Relaxed point defects in BaIn2P2 (P63/mmc)

Each is one defect in a periodic cell, named by the atoms that it adds and removes. Nearby atoms may have rearranged, and its site needn't be the most stable one. Unless it was free, the lattice is the bulk crystal's, which may come from another functional.

One In vacancy (Ba14In27P28, charge -1), relaxed in r2SCAN+rVV10:
69
Lattice="8.3537 7.2345 0 -2.0884 10.8518 0 0 0 18.3489" pbc="T T T"
Ba 4.167 7.222 0.03
Ba -0.013 7.252 0.031
Ba 2.106 10.857 0.041
Ba 4.183 14.472 0.025
Ba -0.003 0.061 0.149
Ba 2.04 3.593 0.129
Ba 6.318 10.82 0.145
P 4.167 4.798 2.13
P 0.005 4.858 2.137
P 2.079 8.44 2.112
P 6.225 8.423 2.141
P 0.023 12.052 2.143
P 4.207 12.07 2.136
P 6.245 15.701 2.141
In 2.037 6.02 3.131
In 6.217 6.081 3.142
In 4.193 9.611 3.132
In 0.008 9.698 3.133
In 2.058 13.217 3.144
In 6.327 13.269 3.142
In 6.266 5.976 5.911
In 2.137 6.051 5.901
In -0.009 9.583 5.906
In 4.117 9.68 5.902
In 2.113 13.296 5.914
In 6.209 13.275 5.911
In -0.003 2.412 6.165
P 0.005 4.816 6.961
P 6.266 8.448 6.951
P -0.007 12.053 6.964
P 4.182 4.827 7.069
P 2.09 8.435 7.068
P 4.166 12.058 7.063
P 6.267 15.661 7.063
Ba 2.113 3.628 9.205
Ba 0.004 7.223 9.16
Ba 4.194 7.247 9.161
Ba 2.067 10.856 9.156
Ba 6.238 10.867 9.198
Ba 4.178 14.47 9.165
Ba 6.258 18.057 9.199
P -0.005 2.414 11.271
P 2.093 6.037 11.28
P 6.264 6.029 11.288
P 0.001 9.642 11.28
P 4.168 9.653 11.278
P 2.089 13.261 11.283
P 6.268 13.267 11.28
In 0.004 4.823 12.388
In 4.183 4.825 12.392
In 2.095 8.444 12.396
In 6.271 8.442 12.388
In 0.002 12.063 12.387
In 4.185 12.06 12.391
In 6.273 15.674 12.392
In 0.007 4.816 15.169
In 4.187 4.831 15.174
In 2.097 8.446 15.183
In 6.282 8.446 15.17
In 0.002 12.068 15.17
In 4.184 12.057 15.171
In 6.281 15.677 15.175
P 0.001 2.416 16.23
P 2.079 6.02 16.23
P 6.279 6.037 16.231
P -0.004 9.668 16.234
P 4.196 9.65 16.233
P 2.084 13.275 16.231
P 6.265 13.254 16.23

One In vacancy (Ba14In27P28, charge -3), relaxed in r2SCAN+rVV10:
69
Lattice="8.3537 7.2345 0 -2.0884 10.8518 0 0 0 18.3489" pbc="T T T"
Ba 4.145 7.211 0.062
Ba -0.011 7.272 0.06
Ba 2.126 10.842 0.068
Ba 4.18 14.47 0.076
Ba -0.001 0.054 0.164
Ba 2.04 3.592 0.153
Ba 6.316 10.818 0.164
P 0.002 4.875 2.106
P 2.082 8.44 2.147
P 6.213 8.41 2.106
P 0.042 12.036 2.106
P 4.162 4.797 2.162
P 4.21 12.062 2.164
P 6.245 15.7 2.169
In 2.024 6.012 3.185
In 6.221 6.09 3.191
In 4.209 9.601 3.186
In 0.004 9.707 3.186
In 2.048 13.208 3.192
In 6.334 13.258 3.192
In -0.013 2.41 5.313
In 2.048 6.022 5.964
In 6.237 6.059 5.967
In 4.192 9.618 5.968
In 0.006 9.679 5.968
In 2.068 13.23 5.969
In 6.302 13.263 5.969
P 4.165 4.81 7.048
P 4.197 12.057 7.047
P 6.258 15.689 7.046
P 0.005 4.821 7.056
P 2.087 8.439 7.063
P 6.265 8.439 7.054
P 0 12.059 7.056
Ba 0.003 0.038 9.09
Ba 2.054 3.599 9.094
Ba -0.007 7.247 9.138
Ba 4.17 7.225 9.138
Ba 6.303 10.831 9.091
Ba 2.098 10.854 9.139
Ba 4.177 14.471 9.137
P -0.002 2.416 11.299
P 2.082 6.027 11.293
P 6.271 6.031 11.283
P -0.002 9.658 11.294
P 4.185 9.651 11.29
P 2.085 13.275 11.285
P 6.262 13.264 11.283
In 0.001 4.825 12.382
In 4.186 4.83 12.38
In 2.096 8.444 12.382
In 6.274 8.437 12.382
In 0.008 12.068 12.383
In 4.181 12.063 12.379
In 6.273 15.676 12.382
In -0.003 4.819 15.171
In 4.186 4.83 15.173
In 2.096 8.444 15.176
In 6.278 8.437 15.171
In 0.005 12.074 15.173
In 4.181 12.06 15.173
In 6.276 15.675 15.175
P -0.004 2.415 16.248
P 2.073 6.019 16.244
P 4.195 9.647 16.248
P -0.003 9.672 16.248
P 6.274 6.032 16.26
P 2.087 13.277 16.26
P 6.258 13.258 16.26

One P vacancy (Ba14In28P27, charge +3), relaxed in r2SCAN+rVV10:
69
Lattice="8.3537 7.2345 0 -2.0884 10.8518 0 0 0 18.3489" pbc="T T T"
Ba 2.095 3.619 0.043
Ba -0.002 7.242 0.038
Ba 4.167 7.233 0.04
Ba 2.088 10.842 0.039
Ba 6.251 10.851 0.045
Ba 4.174 14.469 0.043
Ba 6.264 18.072 0.045
P -0.007 4.819 2.118
P 4.169 4.822 2.136
P 2.082 8.436 2.134
P 6.263 8.436 2.125
P -0.006 12.057 2.12
P 4.17 12.054 2.136
P 6.263 15.672 2.139
In -0.01 2.411 3.182
In 2.069 6.024 3.189
In 6.253 6.027 3.182
In 4.168 9.64 3.186
In -0.008 9.65 3.187
In 2.072 13.259 3.184
In 6.257 13.258 3.181
In -0.007 2.408 5.938
In 2.072 6.035 5.94
In 6.257 6.032 5.939
In 0.008 9.648 5.939
In 4.165 9.629 5.938
In 2.07 13.256 5.94
In 6.269 13.254 5.938
P 0.001 4.808 7.05
P 4.166 4.819 7.024
P 2.087 8.439 7.028
P 6.271 8.443 7.04
P -0.011 12.058 7.046
P 4.183 12.051 7.018
P 6.266 15.679 7.016
Ba 2.146 3.629 9.049
Ba 6.218 10.881 9.041
Ba 6.257 18.02 9.038
Ba 0.014 7.229 9.098
Ba 4.175 7.247 9.098
Ba 2.078 10.843 9.1
Ba 4.181 14.467 9.1
P -0.024 9.666 11.25
P 2.12 13.261 11.25
P 2.079 6.016 11.25
P 6.24 6.03 11.25
P 4.178 9.651 11.257
P 6.278 13.291 11.252
In 4.147 4.783 12.396
In 2.08 8.444 12.37
In 4.246 12.055 12.403
In 6.24 15.745 12.402
In 0.432 11.838 12.548
In -0.007 5.313 12.552
In 5.841 8.191 12.557
In 4.181 4.817 15.171
In 2.096 8.439 15.165
In 4.188 12.057 15.173
In 6.267 15.675 15.175
In 0.001 4.815 15.26
In 6.274 8.439 15.264
In 0.001 12.063 15.259
P -0.002 2.411 16.209
P 2.092 6.031 16.224
P 6.261 6.02 16.235
P 0 9.641 16.222
P 4.17 9.65 16.229
P 2.095 13.265 16.233
P 6.258 13.268 16.237

One P vacancy (Ba14In28P27, charge -1), relaxed in r2SCAN+rVV10:
69
Lattice="8.3537 7.2345 0 -2.0884 10.8518 0 0 0 18.3489" pbc="T T T"
P 0.007 4.817 2.127
P 4.184 4.818 2.126
P 2.098 8.432 2.119
P 6.266 8.427 2.123
P 0.008 12.047 2.127
P 4.18 12.05 2.12
P 6.27 15.662 2.128
In -0.005 2.4 3.198
In 2.086 6.022 3.212
In 6.264 6.019 3.214
In 0.002 9.635 3.205
In 4.174 9.642 3.21
In 2.089 13.258 3.205
In 6.261 13.253 3.21
In -0.021 2.401 5.976
In 2.078 6.038 5.996
In 6.256 6.02 6.004
In 0.007 9.64 5.984
In 4.158 9.647 5.999
In 2.069 13.274 5.985
In 6.253 13.267 5.997
P -0.005 12.054 7.044
P -0.008 4.804 7.076
P 4.151 4.818 7.096
P 2.087 8.446 7.096
P 6.256 8.434 7.092
P 4.16 12.073 7.088
P 6.28 15.69 7.088
Ba 2.057 3.559 9.217
Ba 0.004 7.199 9.229
Ba -2.053 10.874 9.219
Ba 6.191 10.878 9.153
Ba 4.178 14.537 9.227
Ba 4.154 7.229 9.264
Ba 2.034 10.884 9.277
P 2.013 5.877 11.343
P 0.034 9.566 11.321
P 4.137 9.63 11.32
P 2.154 13.33 11.317
P 6.229 13.283 11.298
P 6.326 6.206 11.358
In -0.229 12.196 12.071
In -0.225 4.489 12.307
In 6.448 8.816 12.332
In 4.221 4.872 12.375
In 2.046 8.318 12.379
In 4.156 12.074 12.361
In 6.282 15.697 12.368
In 0.011 12.062 14.944
In 0.013 4.778 15.099
In 4.205 4.819 15.139
In 2.102 8.423 15.14
In 6.326 8.465 15.116
In 4.187 12.057 15.131
In 6.294 15.662 15.136
P 2.087 6.006 16.217
P 6.286 6.045 16.21
P 4.191 9.637 16.211
P 0.016 9.658 16.199
P 6.277 13.248 16.224
P 2.086 13.254 16.201
P 0.041 2.396 16.265
Ba 2.102 3.603 18.324
Ba 0.005 7.231 18.315
Ba 4.184 7.227 18.321
Ba -2.068 10.842 18.322
Ba 6.279 10.838 18.326
Ba 2.088 10.854 18.308
Ba 4.182 14.468 18.313

One P vacancy (Ba14In28P27, charge -3), relaxed in r2SCAN+rVV10:
69
Lattice="8.3537 7.2345 0 -2.0884 10.8518 0 0 0 18.3489" pbc="T T T"
P -0.002 4.822 2.126
P 4.175 4.816 2.116
P 2.086 8.434 2.118
P 6.259 8.434 2.121
P 0.001 12.054 2.122
P 4.178 12.052 2.118
P 6.264 15.669 2.121
In -0.01 2.407 3.207
In 2.084 6.024 3.219
In 6.257 6.022 3.221
In -0.009 9.644 3.22
In 4.167 9.644 3.221
In 2.085 13.26 3.224
In 6.253 13.262 3.227
In -0.009 2.417 5.991
In 2.079 6.036 6.012
In 6.262 6.029 6.023
In -0.005 9.645 6.016
In 4.162 9.647 6.019
In 2.088 13.268 6.025
In 6.25 13.265 6.03
P 0.001 4.814 7.074
P 4.167 4.831 7.107
P 2.085 8.437 7.102
P 6.275 8.45 7.074
P 4.176 12.044 7.118
P -0.014 12.068 7.075
P 6.274 15.689 7.115
Ba 2.076 3.613 9.293
Ba 0.008 7.177 9.305
Ba 4.222 7.28 9.3
Ba 8.343 7.281 9.309
Ba 6.29 10.837 9.316
Ba 2.022 10.875 9.304
Ba 4.18 14.476 9.287
P 6.25 6.005 11.341
P -0.015 9.58 11.344
P 4.11 9.692 11.326
P 2.093 13.246 11.344
P 2.164 6.058 11.35
P 6.246 13.279 11.351
In 0.032 4.423 12.078
In 6.564 8.65 12.092
In -0.337 12.249 12.107
In 4.21 4.805 12.366
In 2.088 8.443 12.37
In 4.163 12.077 12.362
In 6.247 15.658 12.361
In 0.011 4.782 14.941
In 6.29 8.458 14.953
In -0.021 12.067 14.962
In 4.188 4.823 15.133
In 2.092 8.441 15.135
In 4.176 12.059 15.13
In 6.27 15.672 15.13
P -0.003 2.406 16.229
P 2.069 6.015 16.211
P 6.265 6.051 16.221
P 4.187 9.641 16.222
P -0.001 9.659 16.223
P 6.284 13.249 16.208
P 2.069 13.253 16.222
Ba 2.074 3.61 18.286
Ba -0.005 7.225 18.298
Ba 4.179 7.236 18.297
Ba 8.351 7.245 18.291
Ba 6.275 10.844 18.288
Ba 2.079 10.855 18.305
Ba 4.179 14.465 18.291

One P vacancy (Ba14In28P27, charge +2, atomic moments summing to 0.4 μB), loosely relaxed in r2SCAN+rVV10:
69
Lattice="8.3537 7.2345 0 -2.0884 10.8518 0 0 0 18.3489" pbc="T T T"
Ba 2.097 3.623 0.038
Ba -0.007 7.24 0.015
Ba 4.173 7.229 0.018
Ba 2.09 10.853 0.012
Ba 6.253 10.857 0.038
Ba 4.173 14.474 0.01
Ba 6.262 18.073 0.038
P -0.004 4.825 2.126
P 4.177 4.825 2.132
P 2.083 8.439 2.126
P 6.257 8.439 2.129
P -0.002 12.054 2.125
P 4.167 12.062 2.13
P 6.261 15.667 2.134
In -0.01 2.41 3.191
In 2.077 6.029 3.199
In 6.256 6.027 3.194
In -0.01 9.645 3.197
In 4.162 9.648 3.197
In 2.075 13.262 3.197
In 6.254 13.258 3.194
In -0.009 2.405 5.955
In 2.077 6.035 5.964
In 6.256 6.024 5.962
In 0.007 9.642 5.962
In 4.161 9.637 5.963
In 2.079 13.257 5.964
In 6.257 13.257 5.962
P 6.264 8.437 7.049
P 6.265 15.678 7.042
P -0.005 4.811 7.052
P 4.168 4.817 7.052
P 2.089 8.439 7.055
P -0.003 12.053 7.051
P 4.181 12.05 7.056
Ba 2.11 3.616 9.095
Ba 0.012 7.223 9.148
Ba 6.25 10.853 9.097
Ba 6.27 18.056 9.092
Ba 4.178 7.239 9.16
Ba 2.075 10.842 9.169
Ba 4.187 14.471 9.156
P 2.055 5.995 11.285
P 6.284 6.051 11.288
P 4.189 9.629 11.296
P -0.03 9.665 11.28
P 6.286 13.247 11.276
P 2.089 13.292 11.28
In 4.175 4.837 12.375
In -0.008 4.898 12.423
In 2.058 8.433 12.373
In 6.183 8.395 12.434
In 0.073 12.046 12.408
In 4.195 12.05 12.38
In 6.274 15.685 12.383
In 4.185 4.833 15.144
In 2.093 8.441 15.145
In 4.18 12.058 15.145
In 0.002 4.797 15.207
In 6.299 8.457 15.212
In -0.018 12.079 15.198
In 6.274 15.67 15.151
P 2.082 6.029 16.202
P 6.271 6.035 16.204
P 4.18 9.644 16.203
P 0 9.657 16.199
P 2.083 13.272 16.2
P 6.261 13.258 16.21
P 0 2.414 16.261

One P vacancy (Ba14In28P27, charge -2, atomic moments summing to 0.5 μB), loosely relaxed in r2SCAN+rVV10:
69
Lattice="8.3537 7.2345 0 -2.0884 10.8518 0 0 0 18.3489" pbc="T T T"
P -0.001 4.821 2.125
P 4.177 4.819 2.121
P 2.092 8.433 2.118
P 6.261 8.431 2.122
P 0.004 12.052 2.124
P 4.179 12.054 2.117
P 6.266 15.668 2.123
In -0.008 2.405 3.203
In 2.083 6.024 3.217
In 6.259 6.021 3.219
In -0.004 9.641 3.213
In 4.169 9.646 3.216
In 2.086 13.26 3.217
In 6.256 13.261 3.22
In -0.014 2.408 5.984
In 2.077 6.037 6.005
In 6.256 6.024 6.017
In -0.001 9.644 6.001
In 4.16 9.647 6.01
In 2.078 13.27 6.01
In 6.251 13.267 6.016
P -0.003 4.808 7.076
P 4.155 4.823 7.108
P 2.084 8.443 7.103
P 6.265 8.443 7.086
P -0.011 12.061 7.068
P 4.169 12.057 7.109
P 6.275 15.692 7.107
Ba 6.246 10.858 9.245
Ba 0.007 0.039 9.279
Ba 2.056 3.588 9.276
Ba 0.004 7.187 9.269
Ba 4.186 7.252 9.284
Ba 2.028 10.88 9.298
Ba 4.175 14.506 9.261
P 2.098 5.976 11.346
P 6.29 6.094 11.349
P 0.011 9.572 11.338
P 4.127 9.659 11.324
P 2.126 13.286 11.336
P 6.239 13.282 11.327
In -0.284 12.22 12.088
In -0.084 4.446 12.169
In 6.513 8.719 12.201
In 4.223 4.838 12.368
In 2.076 8.385 12.374
In 4.165 12.071 12.361
In 6.269 15.671 12.367
In 0.01 4.779 15.003
In 6.308 8.465 15.026
In -0.004 12.064 14.951
In 4.195 4.822 15.133
In 2.097 8.433 15.137
In 4.181 12.059 15.126
In 6.28 15.667 15.133
P 0.017 2.403 16.239
P 2.075 6.01 16.208
P 6.274 6.051 16.21
P 4.19 9.641 16.212
P 0.007 9.659 16.211
P 6.282 13.247 16.211
P 2.078 13.253 16.209
Ba 2.086 3.607 18.302
Ba 0.001 7.228 18.305
Ba 4.18 7.232 18.305
Ba 6.277 10.84 18.305
Ba -2.081 10.855 18.303
Ba 2.082 10.854 18.306
Ba 4.18 14.469 18.299

One interstitial Ba atom (Ba15In28P28, charge +2), relaxed in r2SCAN+rVV10:
71
Lattice="8.3537 7.2345 0 -2.0884 10.8518 0 0 0 18.3489" pbc="T T T"
P 4.06 4.737 2.001
P 0.005 4.997 2.005
P 2.262 8.389 2.001
P 4.196 12.068 2.092
P 6.323 8.44 2.214
P -0.006 12.029 2.205
P 6.272 15.721 2.208
In 0.025 2.779 3.134
In 5.962 5.87 3.137
In 0.318 9.465 3.136
In 2.103 6.043 3.187
In 4.228 9.684 3.201
In 2.102 13.224 3.199
In 6.234 13.295 3.2
Ba -2.071 10.857 4.585
In 0.025 2.782 6.037
In 5.959 5.871 6.035
In 2.103 6.045 5.984
In 0.316 9.464 6.038
In 4.227 9.684 5.971
In 2.103 13.225 5.97
In 6.234 13.295 5.969
P 6.324 8.439 6.955
P -0.005 12.031 6.964
P 6.271 15.72 6.961
P 4.196 12.068 7.079
P 4.057 4.737 7.171
P 0.005 4.999 7.168
P 2.261 8.39 7.17
Ba 6.263 10.848 9.215
Ba -2.069 10.866 9.197
Ba 2.108 10.885 9.217
Ba 4.217 14.471 9.212
Ba 2.062 3.595 9.283
Ba 4.244 7.23 9.285
Ba 0.018 7.309 9.278
P -0.006 2.415 11.321
P 2.109 6.04 11.31
P 6.311 6.026 11.318
P 0.023 9.687 11.317
P 4.192 9.664 11.308
P 2.115 13.282 11.304
P 6.289 13.27 11.301
In 0.021 4.834 12.384
In 4.214 4.835 12.382
In 6.28 8.441 12.384
In 2.114 8.46 12.38
In 0.024 12.088 12.382
In 4.205 12.075 12.384
In 6.31 15.682 12.384
In 0.02 4.833 15.14
In 4.214 4.837 15.138
In 6.279 8.44 15.134
In 2.114 8.461 15.137
In 0.024 12.088 15.135
In 4.205 12.072 15.138
In 6.31 15.683 15.137
P -0.006 2.412 16.198
P 2.109 6.043 16.208
P 6.311 6.027 16.203
P 0.024 9.687 16.204
P 4.192 9.661 16.213
P 2.115 13.282 16.213
P 6.288 13.271 16.217
Ba 2.059 3.596 18.235
Ba 4.247 7.225 18.235
Ba 0.014 7.298 18.242
Ba 0.016 0.018 18.323
Ba 2.112 10.892 18.303
Ba 6.266 10.853 18.303
Ba 4.217 14.468 18.307

One interstitial Ba atom (Ba15In28P28, charge +1, atomic moments summing to 0.3 μB), relaxed in r2SCAN+rVV10:
71
Lattice="8.3537 7.2345 0 -2.0884 10.8518 0 0 0 18.3489" pbc="T T T"
P 4.046 4.739 2.007
P -0.001 5.011 2.014
P 2.278 8.396 2.007
P 4.202 12.076 2.102
P 6.326 8.451 2.223
P -0.006 12.041 2.216
P 6.267 15.743 2.232
In 0.025 2.781 3.134
In 5.938 5.877 3.138
In 0.337 9.469 3.133
In 2.101 6.045 3.188
In 4.232 9.686 3.203
In 2.103 13.221 3.201
In 6.232 13.31 3.202
Ba -2.075 10.852 4.585
In 0.025 2.782 6.037
In 5.937 5.878 6.034
In 2.1 6.046 5.983
In 0.335 9.469 6.038
In 4.232 9.687 5.968
In 2.104 13.221 5.97
In 6.232 13.311 5.969
P 6.325 8.451 6.947
P 6.267 15.744 6.939
P -0.006 12.041 6.955
P 4.203 12.077 7.069
P 4.044 4.739 7.163
P -0.002 5.011 7.158
P 2.277 8.396 7.163
Ba 6.264 10.85 9.202
Ba -2.071 10.858 9.179
Ba 2.112 10.888 9.203
Ba 4.216 14.469 9.188
Ba 2.059 3.595 9.266
Ba 4.246 7.217 9.269
Ba 0.015 7.306 9.252
P -0.005 2.406 11.318
P 2.106 6.036 11.307
P 6.311 6.018 11.316
P 0.023 9.681 11.315
P 4.193 9.656 11.303
P 2.117 13.276 11.3
P 6.291 13.265 11.295
In 0.021 4.829 12.378
In 4.212 4.831 12.378
In 6.28 8.435 12.381
In 2.114 8.456 12.378
In 0.027 12.085 12.38
In 4.208 12.071 12.379
In 6.31 15.675 12.381
In 0.021 4.829 15.141
In 4.211 4.831 15.141
In 6.28 8.435 15.138
In 2.113 8.455 15.142
In 0.027 12.085 15.139
In 4.208 12.07 15.141
In 6.311 15.676 15.14
P -0.005 2.406 16.202
P 2.106 6.035 16.212
P 6.31 6.019 16.204
P 0.023 9.682 16.205
P 4.193 9.654 16.216
P 2.117 13.276 16.219
P 6.29 13.265 16.224
Ba 2.059 3.594 18.254
Ba 4.245 7.217 18.25
Ba 0.015 7.306 18.267
Ba -2.071 10.858 18.341
Ba 2.113 10.888 18.317
Ba 6.263 10.85 18.317
Ba 4.217 14.468 18.331

One interstitial In atom (Ba14In29P28, charge +3), relaxed in r2SCAN+rVV10:
71
Lattice="8.3537 7.2345 0 -2.0884 10.8518 0 0 0 18.3489" pbc="T T T"
P -0.01 4.849 2.105
P 4.192 4.848 2.109
P 2.101 8.395 2.107
P 6.217 8.436 2.106
P 4.196 12.033 2.104
P -0.005 12.054 2.062
P 6.228 15.655 2.106
In -0.209 2.523 3.118
In -0.013 9.417 3.12
In 2.259 13.363 3.118
In 2.087 5.997 3.208
In 6.265 6.046 3.207
In 4.134 9.641 3.207
In 6.245 13.259 3.202
In -0.023 12.051 4.585
In 2.086 6 5.963
In 6.265 6.047 5.964
In 4.135 9.642 5.964
In 6.245 13.258 5.966
In -0.208 2.523 6.053
In -0.012 9.417 6.052
In 2.258 13.365 6.053
P -0.011 4.849 7.067
P 4.19 4.851 7.061
P 2.101 8.397 7.064
P 6.218 8.436 7.064
P 4.196 12.035 7.065
P -0.005 12.054 7.109
P 6.228 15.654 7.064
Ba 2.085 3.651 9.253
Ba -0.013 7.224 9.263
Ba 4.171 7.229 9.257
Ba 8.315 7.217 9.252
Ba 2.106 10.828 9.252
Ba 6.251 10.86 9.266
Ba 4.18 14.469 9.261
P -0.001 2.408 11.299
P 2.082 6.031 11.321
P 6.255 6.026 11.319
P -0.007 9.649 11.299
P 4.172 9.639 11.316
P 2.08 13.256 11.301
P 6.26 13.264 11.325
In 0.001 4.815 12.385
In 4.173 4.813 12.383
In 2.083 8.446 12.384
In 6.274 8.441 12.384
In -0.001 12.056 12.381
In 4.173 12.056 12.384
In 6.271 15.679 12.385
In 0.002 4.813 15.136
In 4.175 4.813 15.136
In 2.085 8.443 15.136
In 6.275 8.439 15.136
In 0 12.056 15.138
In 4.17 12.06 15.132
In 6.272 15.675 15.136
P 0 2.406 16.222
P 2.083 6.028 16.198
P 6.258 6.025 16.201
P -0.006 9.648 16.218
P 4.174 9.645 16.2
P 2.077 13.257 16.222
P 6.259 13.259 16.195
Ba 2.083 3.649 18.268
Ba -0.014 7.222 18.256
Ba 4.172 7.228 18.262
Ba 8.315 7.217 18.267
Ba 2.106 10.828 18.268
Ba 6.255 10.86 18.256
Ba 4.182 14.466 18.258

One interstitial In atom (Ba14In29P28, charge -1), relaxed in r2SCAN+rVV10:
71
Lattice="8.3537 7.2345 0 -2.0884 10.8518 0 0 0 18.3489" pbc="T T T"
P 3.956 4.73 2.01
P -0.032 5.029 2.039
P 2.389 8.406 2.053
P 4.183 12.091 2.125
P 6.342 8.461 2.191
P -0.06 12.05 2.161
P 6.17 15.768 2.201
In 0.268 9.44 3.01
In 5.9 5.882 3.098
In 0.034 2.748 3.166
In 2.078 6.065 3.183
In 4.29 9.698 3.213
In 2.039 13.207 3.169
In 6.204 13.347 3.182
In 6.25 18.038 4.15
In 6.172 6.005 5.947
In 0.08 9.603 5.902
In 2.09 13.27 5.945
In 0.005 2.497 5.982
In 2.079 6.037 5.967
In 4.175 9.668 5.973
In 6.263 13.266 5.956
P 6.266 8.45 7.023
P 0.017 12.05 7.01
P 6.265 15.683 6.998
P 4.137 4.81 7.078
P 0.007 4.874 7.099
P 2.125 8.434 7.07
P 4.179 12.075 7.053
Ba -2.08 10.851 9.136
Ba 2.085 3.602 9.181
Ba 4.196 7.238 9.185
Ba -0.004 7.263 9.179
Ba 2.093 10.866 9.158
Ba 6.257 10.852 9.161
Ba 4.19 14.475 9.154
P -0.009 2.408 11.262
P 2.089 6.03 11.271
P 6.279 6.023 11.268
P 0.007 9.662 11.274
P 4.175 9.657 11.272
P 2.1 13.267 11.27
P 6.268 13.263 11.262
In 0.004 4.821 12.358
In 4.19 4.825 12.364
In 2.099 8.444 12.366
In 6.267 8.436 12.352
In 0.007 12.073 12.356
In 4.191 12.063 12.376
In 6.286 15.672 12.363
In -0.012 4.794 15.132
In 4.175 4.803 15.137
In 2.096 8.428 15.138
In 6.258 8.404 15.12
In -0.001 12.063 15.126
In 6.295 15.65 15.133
In 4.193 12.047 15.153
P -0.036 2.365 16.173
P 2.062 5.997 16.184
P 6.283 5.98 16.155
P 4.186 9.615 16.19
P 0.007 9.652 16.159
P 2.086 13.237 16.193
P 6.279 13.243 16.211
Ba 4.221 7.178 18.24
Ba 2.026 3.573 18.257
Ba 0.007 7.334 18.301
Ba 2.089 10.841 18.336
Ba 6.243 10.849 18.328
Ba 4.174 14.467 18.346
Ba 6.266 18.038 18.344

One interstitial P atom (Ba14In28P29, charge +1), loosely relaxed in r2SCAN+rVV10:
71
Lattice="8.3537 7.2345 0 -2.0884 10.8518 0 0 0 18.3489" pbc="T T T"
Ba 2.082 3.644 0.003
Ba -0.01 7.232 0.031
Ba 8.33 7.248 0.017
Ba 2.105 10.862 0.027
Ba 4.211 14.515 0.024
P -0.011 4.834 2.103
P 4.166 4.848 2.098
P 2.082 8.45 2.106
P 6.25 8.464 2.101
P -0.01 12.084 2.097
P 4.181 12.082 2.1
P 6.265 15.702 2.13
In -0.021 2.431 3.177
In 2.072 6.042 3.185
In 6.241 6.055 3.176
In -0.002 9.678 3.173
In 4.159 9.67 3.167
In 2.076 13.288 3.17
In 6.257 13.277 3.181
In -0.052 2.472 5.942
In 2.043 6.066 5.949
In 6.203 6.064 5.934
In -0.045 9.7 5.929
In 4.114 9.692 5.923
In 2.033 13.313 5.938
In 6.237 13.295 5.942
P 4.132 4.86 7.035
P 2.042 8.487 7.012
P 6.203 8.491 6.981
P -0.055 12.111 7.016
P 4.139 12.097 7.007
P 6.234 15.713 6.987
P -0.03 4.877 7.058
Ba 8.234 7.271 9.038
Ba -0.029 7.33 9.13
Ba 4.128 7.29 9.109
Ba 2.028 10.922 9.062
Ba 6.215 10.879 9.101
Ba 4.185 14.512 9.09
Ba 2.06 3.648 9.171
P -0.127 2.343 11.227
P 6.155 6.031 11.229
P 4.07 9.724 11.238
P 2.182 13.333 11.194
P 6.317 13.276 11.229
P 2.039 6.109 11.263
P -0.224 9.9 11.319
In 6.051 8.42 12.316
In 4.29 12.131 12.34
P 0.607 0.627 12.392
In 0.024 4.834 12.358
In 4.12 4.863 12.35
In 2.099 8.531 12.417
In 6.116 15.655 12.378
In 1.14 11.737 12.857
In 0.015 4.842 15.126
In 4.175 4.837 15.133
In 6.262 8.44 15.089
In 4.188 12.093 15.135
In 6.254 15.688 15.148
In 2.081 8.45 15.185
In 0.076 12.033 15.364
P 0.014 2.402 16.141
P 2.082 6.037 16.215
P 6.256 6.055 16.196
P 4.175 9.676 16.192
P 6.28 13.274 16.21
P -0.018 9.616 16.273
P 2.147 13.318 16.309
Ba 4.169 7.258 18.326
Ba 6.273 10.86 18.317

One interstitial P atom (Ba14In28P29, charge -1), loosely relaxed in r2SCAN+rVV10:
71
Lattice="8.3537 7.2345 0 -2.0884 10.8518 0 0 0 18.3489" pbc="T T T"
Ba 4.142 7.209 0.023
Ba 2.038 10.84 0.005
Ba 4.162 14.398 0.026
P -0.022 4.812 2.089
P 4.153 4.792 2.103
P 2.06 8.43 2.11
P 6.251 8.433 2.093
P 4.159 12.024 2.124
P -0.033 12.05 2.101
P 6.259 15.66 2.088
In -0.027 2.41 3.188
In 2.058 6.012 3.173
In 6.254 6.015 3.164
In -0.032 9.639 3.196
In 4.153 9.618 3.192
In 2.053 13.238 3.191
In 6.244 13.255 3.192
In 2.12 6.084 5.93
In 6.338 6.105 5.926
In 0.022 2.474 5.959
In 0.003 9.701 5.968
In 4.197 9.688 5.954
In 2.098 13.287 5.959
In 6.282 13.341 5.968
P 4.266 4.901 6.946
P 0.042 4.892 7.011
P 2.11 8.485 7.006
P 6.304 8.5 7.007
P 4.197 12.087 7.027
P -0.001 12.099 7.052
P 6.29 15.763 7.069
Ba 2.274 3.741 9.034
Ba 4.226 7.323 9.119
Ba 6.348 10.905 9.14
Ba 4.22 14.477 9.137
Ba 0.021 7.305 9.155
Ba 2.065 10.86 9.176
Ba 8.273 7.443 9.368
P 0.536 2.704 11.182
P 6.147 5.897 11.242
P 2.174 6.153 11.221
P 4.024 9.605 11.299
P -0.127 9.676 11.295
P 2.222 13.198 11.289
P 6.331 13.35 11.277
P 6.901 9.936 11.941
In 4.103 4.72 12.35
In 1.945 8.509 12.345
In 4.363 11.986 12.341
In 0.144 5.051 12.361
In 0.183 12.05 12.372
In 6.179 15.705 12.366
In 5.602 7.94 12.626
In -0.016 4.805 15.105
In 4.155 4.789 15.143
In 2.056 8.418 15.129
In -0.014 12.017 15.124
In 4.172 12.024 15.113
In 6.219 15.657 15.146
In 6.139 8.322 15.263
P -0.068 2.367 16.132
P 2.072 6.008 16.238
P -0.041 9.623 16.229
P 2.068 13.226 16.225
P 6.249 13.238 16.215
P 6.217 5.928 16.34
P 4.104 9.64 16.284
Ba 2.048 3.585 18.298
Ba -0.02 7.22 18.319
Ba 8.323 7.215 18.329
Ba 6.242 10.833 18.322
